Relaxed structures from a DFT study of cleavage through a sheet of Mo on Cu sites in the (111) plane of Cu (Fm-3m); 4.52 Mo per nm² or 1 per 4 primitive cells of the plane, neutral cell, cut between atomic planes 2.06 Å apart

They can include metastable forms, forms that only their symmetry keeps from distorting, and reference structures, such as a clean host or a free molecule. Many lattices were held, and may come from another functional. Learned potentials proposed many of the starting structures, and made any amorphous part.

A slab (27 Cu and 1 Mo atoms), relaxed in r2SCAN with the first 4 atoms held:
28
Lattice="5.0534 0 0 2.5267 4.3764 0 0 0 24.9" pbc="T T F"
Cu 1.263 0.728 12.439
Cu 3.79 0.728 12.439
Cu 2.527 2.916 12.439
Cu 5.053 2.916 12.439
Cu 1.263 0.728 6.292
Cu 3.79 0.729 6.291
Cu 2.528 2.916 6.291
Cu 5.052 2.916 6.291
Cu 2.526 1.457 8.335
Cu 5.054 1.457 8.335
Cu 3.79 3.646 8.335
Cu 6.317 3.646 8.332
Cu 1.263 2.188 10.384
Cu 3.79 2.187 10.38
Cu 2.525 4.374 10.384
Cu 5.055 4.374 10.384
Cu 2.531 1.46 14.499
Cu 5.049 1.46 14.499
Cu 3.79 3.641 14.499
Cu 6.317 3.646 14.501
Cu 0.005 0.002 16.563
Cu 2.521 0.002 16.563
Cu 1.263 2.181 16.563
Cu 3.79 2.187 16.576
Cu 3.79 0.716 18.642
Cu 2.516 2.922 18.642
Cu 5.064 2.922 18.642
Mo 1.263 0.728 18.726

A slab (27 Cu and 1 Mo atoms, net moment 3 μB), relaxed in r2SCAN with the first 4 atoms held:
28
Lattice="5.0534 0 0 2.5267 4.3764 0 0 0 24.9" pbc="T T F"
Cu 1.263 0.728 12.439
Cu 3.79 0.728 12.439
Cu 2.527 2.916 12.439
Cu 5.053 2.916 12.439
Cu 1.263 0.728 6.297
Cu 3.79 0.728 6.296
Cu 2.527 2.916 6.296
Cu 5.053 2.916 6.296
Cu 2.527 1.457 8.338
Cu 5.053 1.457 8.338
Cu 3.79 3.645 8.338
Cu 6.317 3.646 8.337
Cu 1.263 2.187 10.387
Cu 3.79 2.187 10.386
Cu 2.526 4.375 10.387
Cu 5.054 4.375 10.387
Cu 2.528 1.458 14.496
Cu 5.052 1.458 14.496
Cu 3.79 3.644 14.496
Cu 6.317 3.646 14.507
Cu 3.79 2.187 16.548
Cu 0.01 0.005 16.559
Cu 2.516 0.005 16.559
Cu 1.263 2.175 16.559
Cu 3.79 0.728 18.607
Cu 2.527 2.916 18.607
Cu 5.053 2.916 18.607
Mo 1.263 0.728 18.874

A periodic cell of the crystal with a sheet of the guest (Cu27Mo), relaxed in r2SCAN with its height free:
{"group": "R-3m", "cell": {"a": 5.053, "c": 43.779}, "sites": [["Cu", "6c", 0, 0, 0.1429], ["Cu", "6c", 0, 0, 0.2857], ["Cu", "6c", 0, 0, 0.4298], ["Cu", "9e", 0, 0.5, 0], ["Cu", "18h", 0.0008, 0.5004, 0.8569], ["Cu", "18h", 0.0014, 0.5007, 0.4291], ["Cu", "18h", 0.0028, 0.5014, 0.2844], ["Mo", "3a", 0, 0, 0]]}

A periodic cell of the crystal with a sheet of the guest (Cu27Mo, net moment 2.1 μB), relaxed in r2SCAN with its height free:
{"group": "R-3m", "cell": {"a": 5.053, "c": 43.815}, "sites": [["Cu", "6c", 0, 0, 0.1429], ["Cu", "6c", 0, 0, 0.2856], ["Cu", "6c", 0, 0, 0.4299], ["Cu", "9e", 0, 0.5, 0], ["Cu", "18h", 0.0008, 0.5004, 0.8568], ["Cu", "18h", 0.0014, 0.5007, 0.4291], ["Cu", "18h", 0.0032, 0.5016, 0.2842], ["Mo", "3a", 0, 0, 0]]}
